Relaxed structures from a DFT study of B at the coincidence interface of Mo(110) with Ta-terminated WC-type TaN(0001)

They can include metastable forms and reference structures, such as a clean host or a free molecule. Learned potentials proposed many of the starting structures, and made any amorphous part.

A slab (Mo90N42Ta56), relaxed in r2SCAN with the first 43 atoms held:
188
Lattice="0 7.7175 0 -13.6428 0 0 0 0 35.09" pbc="T T F"
N -2.921 0.584 13.675
N -5.828 1.098 13.682
N -8.746 1.564 13.696
N -11.68 2.104 13.707
N -0.978 2.755 13.675
N -3.889 3.339 13.678
N -6.8 3.826 13.684
N -9.723 4.302 13.704
N -12.662 4.89 13.697
N -1.952 5.534 13.675
N -4.857 6.083 13.681
N -7.773 6.551 13.688
N -10.701 7.053 13.709
N 0 7.683 13.682
Ta -1.297 1.133 15.141
Ta -12.984 3.204 15.148
Ta -2.275 3.939 15.149
Ta -0.32 6.031 15.143
Ta -11.999 0.39 15.154
Ta -4.219 1.757 15.163
Ta -7.124 2.152 15.162
Ta -10.029 2.562 15.171
Ta -5.192 4.478 15.163
Ta -8.088 4.849 15.164
Ta -11.01 5.319 15.166
Ta -3.247 6.723 15.158
Ta -6.16 7.177 15.162
Ta -9.056 7.554 15.168
Mo -5.319 0.777 17.499
Mo -13.533 0.854 17.535
Mo -8.064 0.914 17.482
Mo -10.793 0.975 17.549
Mo -6.231 3.389 17.485
Mo -0.805 3.413 17.541
Mo -8.98 3.528 17.492
Mo -4.416 5.9 17.528
Mo -7.147 6.01 17.481
Mo -9.89 6.125 17.516
Mo -2.626 0.784 17.587
Mo -3.522 3.332 17.566
Mo -11.696 3.512 17.573
Mo -12.614 6.034 17.56
Mo -1.721 5.962 17.573
Ta -12.003 0.514 6.506
Ta -1.284 1.071 6.501
Ta -4.21 1.624 6.5
Ta -7.134 2.17 6.505
Ta -10.056 2.718 6.508
Ta -12.978 3.272 6.504
Ta -2.26 3.829 6.5
Ta -5.185 4.379 6.501
Ta -8.108 4.925 6.506
Ta -11.029 5.474 6.507
Ta -0.309 6.03 6.503
Ta -3.235 6.586 6.5
Ta -6.159 7.134 6.503
Ta -9.082 7.68 6.507
N -2.911 0.523 7.968
N -5.835 1.071 7.971
N -8.758 1.614 7.976
N -11.68 2.165 7.976
N -0.961 2.725 7.97
N -3.886 3.28 7.968
N -6.809 3.824 7.972
N -9.732 4.368 7.977
N -12.655 4.924 7.974
N -1.936 5.484 7.968
N -4.86 6.035 7.969
N -7.784 6.577 7.974
N -10.706 7.125 7.976
N -13.629 7.683 7.971
Ta -12.007 0.506 9.383
Ta -1.288 1.07 9.376
Ta -4.213 1.625 9.376
Ta -7.136 2.166 9.381
Ta -10.059 2.708 9.386
Ta -12.982 3.266 9.381
Ta -2.263 3.829 9.376
Ta -5.187 4.379 9.378
Ta -8.11 4.918 9.383
Ta -11.033 5.465 9.385
Ta -0.314 6.027 9.378
Ta -3.238 6.587 9.376
Ta -6.162 7.132 9.379
Ta -9.085 7.671 9.385
N -2.913 0.534 10.819
N -5.835 1.074 10.823
N -8.758 1.602 10.832
N -11.682 2.153 10.831
N -0.964 2.729 10.821
N -3.887 3.29 10.819
N -6.809 3.822 10.825
N -9.733 4.354 10.833
N -12.657 4.916 10.827
N -1.939 5.491 10.819
N -4.861 6.042 10.821
N -7.783 6.57 10.829
N -10.707 7.11 10.833
N -13.632 7.681 10.823
Ta -12.009 0.488 12.272
Ta -1.292 1.083 12.262
Ta -4.215 1.648 12.265
Ta -7.134 2.166 12.27
Ta -10.059 2.683 12.277
Ta -12.984 3.258 12.269
Ta -2.267 3.85 12.262
Ta -5.187 4.398 12.266
Ta -8.109 4.907 12.272
Ta -11.034 5.441 12.276
Ta -0.317 6.03 12.265
Ta -3.241 6.611 12.263
Ta -6.16 7.142 12.268
Ta -9.084 7.651 12.275
Mo -4.435 2.129 19.747
Mo -9.877 2.177 19.734
Mo -7.156 2.156 19.709
Mo -8.063 4.739 19.711
Mo -5.343 4.708 19.73
Mo -10.79 4.75 19.747
Mo -8.969 7.318 19.721
Mo -6.249 7.289 19.715
Mo -1.694 2.133 19.784
Mo -12.619 2.169 19.781
Mo -13.527 4.729 19.797
Mo -2.607 4.699 19.77
Mo -11.707 7.321 19.761
Mo -3.522 7.271 19.759
Mo -0.788 7.289 19.798
Mo -13.52 0.869 21.992
Mo -10.788 0.877 21.975
Mo -8.067 0.873 21.955
Mo -5.345 0.86 21.962
Mo -2.618 0.863 21.989
Mo -11.695 3.446 21.983
Mo -8.973 3.449 21.959
Mo -6.253 3.437 21.956
Mo -3.527 3.431 21.981
Mo -0.793 3.441 21.993
Mo -12.605 6.015 21.989
Mo -9.881 6.024 21.966
Mo -7.16 6.014 21.954
Mo -4.436 6.003 21.971
Mo -1.707 6.012 21.993
Mo -12.61 2.157 24.214
Mo -9.88 2.158 24.203
Mo -7.156 2.159 24.198
Mo -4.432 2.159 24.204
Mo -1.699 2.157 24.215
Mo -13.52 4.729 24.214
Mo -10.79 4.73 24.209
Mo -8.063 4.731 24.198
Mo -5.341 4.732 24.201
Mo -2.611 4.73 24.213
Mo -11.7 7.302 24.212
Mo -8.971 7.303 24.199
Mo -6.249 7.304 24.199
Mo -3.522 7.303 24.209
Mo -0.788 7.302 24.215
Mo -10.788 0.871 26.448
Mo -8.064 0.872 26.441
Mo -5.34 0.871 26.443
Mo -2.612 0.872 26.449
Mo -11.698 3.444 26.45
Mo -8.971 3.445 26.443
Mo -6.248 3.444 26.441
Mo -3.523 3.444 26.448
Mo -9.879 6.017 26.445
Mo -7.156 6.017 26.44
Mo -4.432 6.017 26.445
Mo -13.521 0.872 26.453
Mo -0.789 3.444 26.452
Mo -12.609 6.017 26.452
Mo -1.701 6.017 26.451
Mo -12.611 2.157 28.574
Mo -9.879 2.155 28.572
Mo -7.155 2.159 28.57
Mo -4.428 2.164 28.573
Mo -1.698 2.163 28.575
Mo -13.521 4.731 28.575
Mo -10.789 4.727 28.573
Mo -8.063 4.729 28.57
Mo -5.337 4.736 28.572
Mo -2.608 4.736 28.574
Mo -11.7 7.3 28.573
Mo -8.971 7.301 28.571
Mo -6.246 7.307 28.57
Mo -3.518 7.309 28.574
Mo -0.788 7.306 28.575
